Relaxed crystal structures

NaYCl4 (P2/m), relaxed in r2SCAN+rVV10:
{"group": "P2/m", "cell": {"a": 6.466, "b": 4.045, "c": 6.134, "beta": 92.37}, "sites": [["Y", "1a", 0, 0, 0], ["Na", "1h", 0.5, 0.5, 0.5], ["Cl", "2m", 0.3279, 0, 0.2556], ["Cl", "2n", 0.1537, 0.5, 0.7699]]}

NaYCl4 (Imma), relaxed in r2SCAN+rVV10:
{"group": "Imma", "cell": {"a": 8.74, "b": 8.144, "c": 9.033}, "sites": [["Na", "4b", 0, 0, 0.5], ["Y", "4e", 0, 0.25, 0.9698], ["Cl", "8h", 0, 0.0278, 0.1894], ["Cl", "8i", 0.2958, 0.25, 0.9615]]}
